Relaxed structures: P2/c InNbO4(010) on R-3m Ba2PCl(0001)

3 cells of InNbO4(010) on 4 of Ba2PCl(0001), with [100] along [2-1-10]; the film is strained by +4.3% and −4.3% in the plane and +0.5% along its normal. The learned potential PET-MAD placed the film on the substrate, for up to three pairs of terminations. DFT then relaxed up to 6 Å on each side of the interface, with the rest of the substrate held and the rest of the film rigid, and the same atoms of each slab alone.

The interface (24 Ba, 12 Cl, 24 In, 24 Nb, 96 O and 12 P atoms), relaxed in r2SCAN+rVV10:
192
Lattice="2.3223 4.0223 0 -13.9337 8.0446 0 0 0 60.48" pbc="T T F"
Cl 0.068 5.323 7.704
Cl -6.899 9.345 7.704
Ba -2.21 3.953 9.421
Ba -9.177 7.975 9.421
Ba 2.219 4.08 9.572
Ba -4.748 8.102 9.572
P -2.334 6.705 11.134
P -9.3 10.728 11.134
P 0.005 2.676 11.25
P -6.962 6.698 11.25
Ba -4.603 5.333 12.849
Ba -11.569 9.355 12.849
Ba -0.044 5.386 12.878
Ba -7.011 9.408 12.878
Cl 0 0 14.948
Cl -6.967 4.022 14.948
Cl -2.322 4.022 14.948
Cl -9.289 8.045 14.948
Ba -4.645 2.681 16.985
Ba 0 2.682 16.985
Ba -11.611 6.704 16.985
Ba -6.967 6.704 16.985
P -2.322 1.341 18.669
P -9.289 5.363 18.669
P -4.645 5.363 18.669
P -11.611 9.385 18.669
Ba 0 0 20.354
Ba -6.967 4.022 20.354
Ba -2.322 4.022 20.354
Ba -9.289 8.045 20.354
Cl -4.645 2.681 22.391
Cl 0 2.682 22.391
Cl -11.611 6.704 22.391
Cl -6.967 6.704 22.391
Ba -9.193 5.309 24.285
Ba -11.666 9.429 24.322
Ba -2.333 1.381 24.632
Ba -4.6 5.366 24.718
P -9.303 8.052 25.77
P -13.915 8.059 26.202
P -7.038 4.086 26.286
P -2.182 3.984 26.415
Ba -9.211 10.677 27.462
Ba -7.241 6.883 27.872
Ba 0.279 2.549 28.09
Ba -4.557 2.706 28.107
Cl -4.853 5.606 29.161
Cl -9.942 8.412 29.408
O -12.011 10.287 30.566
O -9.501 5.609 30.747
O -0.614 0.902 30.75
O -5.031 3.146 30.929
O -2.188 4.386 30.866
O -7.003 6.856 30.919
In -5.894 5.048 31.315
In -1.385 2.609 31.581
In -10.337 7.315 31.558
Nb -11.837 11.45 31.86
Nb -7.091 8.298 32.03
Nb -2.534 5.76 32.101
O -12.207 7.296 32.322
O -7.478 4.423 32.47
O -9.021 8.516 32.531
O -2.973 1.962 32.641
O 0.237 3.273 32.577
O -4.438 5.685 32.616
O -9.885 6.1 33.576
O -11.434 9.921 33.628
O -0.584 0.777 33.704
O -2.108 4.398 33.743
O -5.228 3.216 33.761
O -6.791 7.141 33.769
Nb -9.556 9.926 34.072
Nb -0.151 4.579 34.191
Nb -4.806 7.213 34.168
In -3.683 3.879 35.03
In -8.382 6.567 35.012
In -12.948 9.293 35.001
O -7.301 4.666 35.312
O -11.913 7.377 35.257
O -9.383 8.522 35.299
O -2.657 1.997 35.384
O -0.042 3.132 35.376
O -4.733 5.766 35.359
O -0.32 0.657 36.741
O -4.965 3.339 36.741
O -2.419 4.458 36.739
O -9.609 6.02 36.741
O -7.064 7.139 36.739
O -11.708 9.821 36.739
In -1.372 2.556 37.025
In -6.017 5.238 37.025
In -10.661 7.919 37.025
Nb -2.533 5.908 37.937
Nb -7.178 8.59 37.937
Nb -11.822 11.271 37.937
O -2.901 1.927 38.325
O 0.157 3.184 38.323
O -7.546 4.608 38.325
O -4.488 5.866 38.323
O -12.191 7.29 38.325
O -9.133 8.547 38.323
O -0.579 0.587 39.541
O -5.224 3.269 39.541
O -2.166 4.521 39.542
O -9.868 5.95 39.541
O -6.81 7.203 39.542
O -11.455 9.884 39.542
Nb -0.21 4.567 39.929
Nb -4.855 7.249 39.929
Nb -9.499 9.931 39.929
In -3.695 3.897 40.842
In -8.339 6.578 40.842
In -12.984 9.26 40.842
O -2.641 1.996 41.127
O -0.099 3.116 41.126
O -7.286 4.678 41.127
O -4.743 5.797 41.126
O -11.93 7.359 41.127
O -9.388 8.479 41.126
O -0.32 0.657 42.554
O -4.965 3.339 42.554
O -2.419 4.458 42.551
O -9.609 6.02 42.554
O -7.064 7.139 42.551
O -11.708 9.821 42.551
In -1.372 2.556 42.837
In -6.017 5.238 42.837
In -10.661 7.919 42.837
Nb -2.533 5.908 43.75
Nb -7.178 8.59 43.75
Nb -11.822 11.271 43.75
O -2.901 1.927 44.137
O 0.157 3.184 44.136
O -7.546 4.608 44.137
O -4.488 5.866 44.136
O -12.191 7.29 44.137
O -9.133 8.547 44.136
O -0.579 0.587 45.353
O -5.224 3.269 45.353
O -2.166 4.521 45.354
O -9.868 5.95 45.353
O -6.81 7.203 45.354
O -11.455 9.884 45.354
Nb -0.21 4.567 45.741
Nb -4.855 7.249 45.741
Nb -9.499 9.931 45.741
In -3.695 3.897 46.655
In -8.339 6.578 46.655
In -12.984 9.26 46.655
O -2.641 1.996 46.939
O -0.099 3.116 46.938
O -7.286 4.678 46.939
O -4.743 5.797 46.938
O -11.93 7.359 46.939
O -9.388 8.479 46.938
O -0.317 0.655 48.349
O -4.961 3.336 48.349
O -2.425 4.457 48.348
O -9.606 6.018 48.349
O -7.07 7.139 48.348
O -11.714 9.82 48.348
In -1.372 2.557 48.667
In -6.016 5.238 48.667
In -10.661 7.92 48.667
Nb -2.531 5.908 49.525
Nb -7.176 8.589 49.525
Nb -11.82 11.271 49.525
O -2.917 1.945 49.958
O 0.173 3.165 49.958
O -7.562 4.626 49.958
O -4.471 5.846 49.958
O -12.207 7.308 49.958
O -9.116 8.528 49.958
O -0.622 0.627 51.138
O -5.266 3.309 51.138
O -2.121 4.479 51.139
O -9.911 5.99 51.138
O -6.766 7.16 51.139
O -11.41 9.842 51.139
Nb -0.21 4.56 51.66
Nb -4.854 7.242 51.66
Nb -9.499 9.923 51.66
In -3.692 3.89 52.267
In -8.336 6.572 52.267
In -12.981 9.254 52.267
O -2.855 2.017 52.765
O 0.116 3.083 52.765
O -7.499 4.698 52.765
O -4.529 5.765 52.765
O -12.144 7.38 52.765
O -9.173 8.446 52.765

The strained slab of P2/c InNbO4(010) alone (24 In, 24 Nb and 96 O atoms), relaxed in r2SCAN+rVV10:
144
Lattice="2.3223 4.0223 0 -13.9337 8.0446 0 0 0 35.84" pbc="T T F"
O -0.522 0.676 6.993
O -5.167 3.357 6.993
O -2.203 4.434 6.993
O -9.811 6.039 6.993
O -6.847 7.116 6.993
O -11.492 9.797 6.993
In -1.362 2.554 7.474
In -6.006 5.236 7.474
In -10.651 7.918 7.474
Nb -2.525 5.906 8.103
Nb -7.169 8.587 8.103
Nb -11.814 11.269 8.103
O -2.931 1.981 8.624
O 0.205 3.134 8.625
O -7.576 4.663 8.624
O -4.44 5.816 8.625
O -12.22 7.344 8.624
O -9.085 8.498 8.625
O -0.587 0.611 9.797
O -5.232 3.293 9.797
O -2.143 4.511 9.796
O -9.877 5.974 9.797
O -6.788 7.193 9.796
O -11.433 9.874 9.796
Nb -0.202 4.573 10.222
Nb -4.846 7.255 10.222
Nb -9.491 9.936 10.222
In -3.688 3.904 11.094
In -8.332 6.585 11.094
In -12.977 9.267 11.094
O -2.636 1.998 11.408
O -0.095 3.126 11.408
O -7.281 4.68 11.408
O -4.739 5.807 11.409
O -11.926 7.361 11.408
O -9.384 8.489 11.408
O -0.314 0.664 12.822
O -4.959 3.345 12.822
O -2.414 4.464 12.82
O -9.604 6.027 12.822
O -7.058 7.146 12.82
O -11.703 9.827 12.82
In -1.367 2.563 13.106
In -6.011 5.245 13.106
In -10.656 7.926 13.106
Nb -2.527 5.915 14.018
Nb -7.172 8.596 14.018
Nb -11.817 11.278 14.018
O -2.896 1.933 14.405
O 0.162 3.191 14.404
O -7.54 4.615 14.405
O -4.482 5.872 14.404
O -12.185 7.296 14.405
O -9.127 8.554 14.404
O -0.573 0.594 15.622
O -5.218 3.275 15.622
O -2.16 4.528 15.622
O -9.862 5.957 15.622
O -6.805 7.21 15.622
O -11.449 9.891 15.622
Nb -0.205 4.574 16.009
Nb -4.849 7.255 16.009
Nb -9.494 9.937 16.009
In -3.689 3.903 16.923
In -8.334 6.585 16.923
In -12.978 9.266 16.923
O -2.635 2.003 17.207
O -0.093 3.122 17.206
O -7.28 4.684 17.207
O -4.737 5.804 17.206
O -11.924 7.366 17.207
O -9.382 8.485 17.206
O -0.314 0.664 18.634
O -4.959 3.345 18.634
O -2.414 4.464 18.632
O -9.604 6.027 18.634
O -7.058 7.146 18.632
O -11.703 9.827 18.632
In -1.367 2.563 18.918
In -6.011 5.245 18.918
In -10.656 7.926 18.918
Nb -2.527 5.915 19.83
Nb -7.172 8.596 19.83
Nb -11.817 11.278 19.83
O -2.896 1.933 20.218
O 0.162 3.191 20.216
O -7.54 4.615 20.218
O -4.482 5.872 20.216
O -12.185 7.296 20.218
O -9.127 8.554 20.216
O -0.573 0.594 21.434
O -5.218 3.275 21.434
O -2.16 4.528 21.435
O -9.862 5.957 21.434
O -6.805 7.21 21.435
O -11.449 9.891 21.435
Nb -0.205 4.574 21.822
Nb -4.849 7.255 21.822
Nb -9.494 9.937 21.822
In -3.689 3.903 22.736
In -8.334 6.585 22.736
In -12.978 9.266 22.736
O -2.635 2.003 23.02
O -0.093 3.122 23.019
O -7.28 4.684 23.02
O -4.737 5.804 23.019
O -11.924 7.366 23.02
O -9.382 8.485 23.019
O -0.311 0.661 24.43
O -4.955 3.343 24.43
O -2.419 4.464 24.429
O -9.6 6.024 24.43
O -7.064 7.146 24.429
O -11.709 9.827 24.429
In -1.366 2.563 24.748
In -6.011 5.245 24.748
In -10.655 7.926 24.748
Nb -2.525 5.914 25.605
Nb -7.17 8.596 25.605
Nb -11.815 11.277 25.605
O -2.912 1.951 26.039
O 0.179 3.171 26.039
O -7.556 4.633 26.039
O -4.466 5.853 26.039
O -12.201 7.314 26.039
O -9.11 8.534 26.039
O -0.616 0.634 27.219
O -5.261 3.315 27.219
O -2.115 4.485 27.22
O -9.905 5.997 27.219
O -6.76 7.167 27.22
O -11.405 9.848 27.22
Nb -0.204 4.567 27.741
Nb -4.849 7.248 27.741
Nb -9.493 9.93 27.741
In -3.686 3.897 28.348
In -8.331 6.579 28.348
In -12.975 9.26 28.348
O -2.849 2.023 28.846
O 0.121 3.09 28.846
O -7.494 4.705 28.846
O -4.523 5.771 28.846
O -12.138 7.386 28.846
O -9.168 8.453 28.846
